Relaxed structures: Im-3m Li(111) on P63/mmc Nb2GaC(0001)

3 cells of Li(111) on 7 of Nb2GaC(0001), with [1-21] along [5-4-10]; the film is strained by −2.8% and −2.8% in the plane and +1.8% along its normal. The learned potential PET-MAD placed the film on the substrate, for up to three pairs of terminations. DFT then relaxed up to 6 Å on each side of the interface, with the rest of the substrate held and the rest of the film rigid, and the same atoms of each slab alone.

The interface (C14Ga14Li36Nb28), relaxed in r2SCAN+rVV10:
92
Lattice="-1.5631 8.122 0 -6.2523 -5.4146 0 0 0 38.4" pbc="T T F"
Ga -6.249 -3.614 7.057
Ga -4.686 -0.906 7.057
Ga -1.56 -0.906 7.057
Ga -6.249 1.801 7.057
Ga -3.123 1.801 7.057
Ga -4.686 4.508 7.057
Ga -1.56 4.508 7.057
Nb -6.254 -1.805 9.159
Nb -3.128 -1.805 9.159
Nb -4.691 0.902 9.159
Nb -1.565 0.902 9.159
Nb -6.254 3.61 9.159
Nb -3.128 3.61 9.159
Nb -1.565 6.317 9.159
C -4.692 -2.708 10.383
C -6.256 0 10.383
C -3.129 0 10.383
C -0.003 0 10.383
C -4.692 2.707 10.383
C -1.566 2.707 10.383
C -3.129 5.414 10.383
Nb -6.255 -3.61 11.609
Nb -4.692 -0.903 11.609
Nb -1.566 -0.903 11.609
Nb -6.255 1.805 11.609
Nb -3.129 1.805 11.609
Nb -4.692 4.512 11.609
Nb -1.566 4.512 11.609
Ga -6.252 -1.805 13.771
Ga -3.126 -1.805 13.771
Ga -4.689 0.902 13.771
Ga -1.563 0.902 13.771
Ga -6.252 3.61 13.771
Ga -3.126 3.61 13.771
Ga -1.563 6.317 13.771
Nb -6.241 -3.622 15.929
Nb -4.679 -0.921 15.94
Nb -1.565 -0.92 15.94
Nb -6.247 1.792 15.926
Nb -3.124 1.786 15.93
Nb -4.682 4.506 15.94
Nb -1.561 4.504 15.929
C -4.676 -2.708 17.189
C -6.246 0 17.165
C -3.119 -0.013 17.191
C -7.807 2.704 17.167
C -4.684 2.701 17.166
C -1.557 2.704 17.157
C -3.126 5.417 17.192
Nb -6.259 -1.785 18.343
Nb -1.546 0.923 18.343
Nb -3.118 3.606 18.347
Nb -3.122 -1.795 18.41
Nb -4.69 0.914 18.355
Nb -6.241 3.616 18.354
Nb -1.552 6.335 18.356
Li -6.141 -3.525 20.747
Li -3.201 1.659 20.76
Li -1.78 4.661 20.756
Li -5.095 -0.795 20.873
Li -1.422 -0.645 20.862
Li -4.63 4.225 20.872
Li -6.307 1.828 20.956
Li -3.206 -1.775 22.574
Li -1.581 2.742 22.71
Li -5.109 -4.192 23.344
Li -4.242 1.111 23.348
Li -1.678 5.857 23.338
Li -5.707 -1.26 24.119
Li -1.428 0.158 24.105
Li -3.877 3.883 24.095
Li -6.245 1.805 25.391
Li -3.138 -1.79 25.454
Li -1.586 2.719 25.534
Li -5.218 -3.604 26.378
Li -3.654 0.908 26.378
Li -2.091 5.42 26.378
Li -5.736 -0.895 27.275
Li -1.047 0.008 27.275
Li -4.173 3.618 27.275
Li -3.13 -1.794 28.4
Li -6.256 1.816 28.4
Li -1.567 2.719 28.4
Li -5.214 -3.598 29.431
Li -3.651 0.914 29.431
Li -2.088 5.426 29.431
Li -5.735 -0.888 30.139
Li -1.045 0.015 30.139
Li -4.171 3.624 30.139
Li -3.131 -1.788 31.496
Li -6.258 1.822 31.496
Li -1.568 2.724 31.496

The strained slab of Im-3m Li(111) alone (Li36), relaxed in r2SCAN+rVV10:
36
Lattice="-1.5631 8.122 0 -6.2523 -5.4146 0 0 0 25.6" pbc="T T F"
Li -5.203 -3.612 7.159
Li -3.692 0.923 7.156
Li -2.084 5.413 7.155
Li -1.065 0.006 8.446
Li -5.738 -0.911 8.474
Li -4.161 3.626 8.482
Li -3.137 -1.794 9.188
Li -6.267 1.813 9.15
Li -1.57 2.706 9.19
Li -5.216 -3.616 10.238
Li -3.675 0.916 10.239
Li -2.085 5.428 10.238
Li -5.732 -0.911 11.308
Li -1.054 0.011 11.295
Li -4.164 3.623 11.312
Li -3.127 -1.795 12.22
Li -6.255 1.81 12.2
Li -1.568 2.714 12.222
Li -5.218 -3.599 13.338
Li -3.655 0.913 13.338
Li -2.092 5.426 13.338
Li -5.737 -0.889 14.236
Li -1.048 0.013 14.236
Li -4.174 3.623 14.236
Li -3.131 -1.788 15.361
Li -6.257 1.822 15.361
Li -1.568 2.724 15.361
Li -5.214 -3.593 16.391
Li -3.651 0.92 16.391
Li -2.088 5.432 16.391
Li -5.735 -0.882 17.099
Li -1.046 0.02 17.099
Li -4.172 3.63 17.099
Li -3.132 -1.783 18.456
Li -6.258 1.827 18.456
Li -1.569 2.729 18.456

The interface (C14Ga14Li36Nb28), relaxed in r2SCAN+rVV10:
92
Lattice="-1.5631 8.122 0 -6.2523 -5.4146 0 0 0 38.4" pbc="T T F"
Nb -6.25 -3.61 7.49
Nb -4.686 -0.903 7.49
Nb -1.56 -0.903 7.49
Nb -6.25 1.804 7.49
Nb -3.123 1.804 7.49
Nb -4.686 4.512 7.49
Nb -1.56 4.512 7.49
C -4.686 -2.708 8.653
C -6.25 -0.001 8.653
C -3.123 -0.001 8.653
C -7.813 2.706 8.653
C -4.686 2.706 8.653
C -1.56 2.706 8.653
C -3.123 5.414 8.653
Nb -6.248 -1.805 9.864
Nb -3.122 -1.804 9.864
Nb -4.685 0.903 9.864
Nb -1.559 0.903 9.864
Nb -6.248 3.61 9.864
Nb -3.122 3.61 9.864
Nb -1.559 6.317 9.864
Ga -6.252 -3.61 12.026
Ga -4.689 -0.902 12.026
Ga -1.563 -0.902 12.026
Ga -6.252 1.805 12.026
Ga -3.126 1.805 12.026
Ga -4.689 4.512 12.026
Ga -1.563 4.512 12.026
Nb -6.252 -1.787 14.19
Nb -3.121 -1.795 14.179
Nb -4.695 0.918 14.176
Nb -1.551 0.915 14.18
Nb -6.252 3.622 14.186
Nb -3.117 3.639 14.18
Nb -1.556 6.333 14.21
C -4.693 -2.712 15.418
C -6.259 0.008 15.435
C -3.13 -0.019 15.39
C -4.703 2.715 15.398
C -1.549 2.715 15.409
C -3.114 5.41 15.43
C -1.571 8.109 15.431
Nb -6.263 -3.642 16.643
Nb -4.7 -0.92 16.618
Nb -1.591 -0.925 16.647
Nb -3.133 1.785 16.553
Nb -4.688 4.496 16.62
Nb -6.254 1.801 16.663
Nb -1.562 4.479 16.671
Ga -1.78 0.938 18.794
Ga -4.563 1.004 18.783
Ga -3.127 3.436 18.787
Ga -6.096 -1.966 18.86
Ga -3.261 -1.799 18.86
Ga -6.138 3.783 18.869
Ga -1.588 6.403 18.887
Li -6.109 1.951 20.615
Li -1.467 4.337 20.555
Li -6.506 -4.089 20.731
Li -1.764 -0.858 20.662
Li -4.888 -0.456 20.797
Li -4.137 4.527 20.828
Li -3.119 1.793 21.115
Li -4.723 -2.731 21.435
Li -1.547 6.277 22.35
Li -5.61 2.924 23.125
Li -0.954 3.334 23.088
Li -2.89 -1.025 23.16
Li -5.403 0.081 23.834
Li -0.575 0.64 23.816
Li -3.466 4.551 23.896
Li -3.155 1.748 24.837
Li -4.759 -2.768 24.86
Li -1.584 6.277 25.182
Li -2.642 -0.96 26.049
Li -5.769 2.65 26.049
Li -1.079 3.553 26.049
Li -5.25 -0.059 26.947
Li -0.561 0.843 26.947
Li -3.687 4.453 26.947
Li -4.733 -2.767 28.072
Li -3.17 1.745 28.072
Li -1.606 6.258 28.072
Li -2.649 -0.962 29.102
Li -5.775 2.647 29.102
Li -1.086 3.55 29.102
Li -5.257 -0.06 29.811
Li -0.568 0.843 29.811
Li -3.694 4.452 29.811
Li -4.738 -2.765 31.168
Li -3.175 1.747 31.168
Li -1.611 6.26 31.168
